Na2LiRh3S6 (R-3)

Na2LiRh3S6 was modelled from LiRhS2 (P-3m1; itself a constructed crystal) by replacing 66.7% of the Li by Na in an ordered pattern.

Method
We optimised the atoms and lattice with plane-wave HSE06 in our DFT code, keeping the symmetry. For comparison we relaxed it with r2SCAN (our DFT code) and the machine-learned potential PET-OMat-S.

Computing times, on virtual CPUs of a shared AMD EPYC server
Method | k-points | One run
HSE06 (our DFT code) | 5×5×5 | 57 s on 4 CPUs
r2SCAN (our DFT code) | 5×5×5 | 46 s on 1 CPU
r2SCAN+rVV10 (VASP) | 5×5×5 | not given
HSE12s (our DFT code) | 3×3×3 | 67 s on 1 CPU
PET-OMat-S | n/a | under 1 s on 1 CPU
One run is the wall time to compute the 12-atom cell from scratch, at fixed geometry with those k-points, plus any analysis of its bands, orbitals and charges, which differs between methods. Semilocal runs correct the energies, forces and stresses of HSE12s (our DFT code) for a coarse k-mesh, and a single run's time leaves them out.

The formation energy's elemental references include the S8 molecule.

Properties
Property | Method and value
Band gap (eV) | HSE06 gives 2.14, r2SCAN gives 1.22
Formation energy (eV/atom) | HSE06 gives −0.988, r2SCAN gives −0.959, PET-OMat-S gives −0.778
Volume per atom (Å³) | HSE06 gives 17.10, r2SCAN gives 17.21, PET-OMat-S gives 17.56
Bulk modulus (GPa) | HSE06 gives 76, r2SCAN gives 75, PET-OMat-S gives 68
Harmonic-mean electron mass (m_e) | r2SCAN gives 0.416

In HSE06 the gap is indirect.

Stability
At 0 K, PBEsol in our DFT code finds no imaginary vibration at the zone centre. Its HSE06 energy of mixing from LiRhS2 and NaRhS2 in the P-3m1 structure is +13 meV/atom.

Structure
The crystal is trigonal (R-3). Its primitive cell in POSCAR format:
Na2LiRh3S6
1.0
-5.354 3.0911 0
-5.354 -3.0911 0
3.5693 0 6.1985
Na Li S Rh
2 1 6 3
Direct
0.0003 0.0003 0.0009
0.6664 0.6664 0.9991
0.3333 0.3333 0
0.4379 0.7618 0.3064
0.7618 0.1068 0.3064
0.1068 0.4379 0.3064
0.2288 0.9049 0.6936
0.5599 0.2288 0.6936
0.9049 0.5599 0.6936
0.1654 0.1654 0.4963
0.5012 0.5012 0.5037
0.8333 0.8333 0.5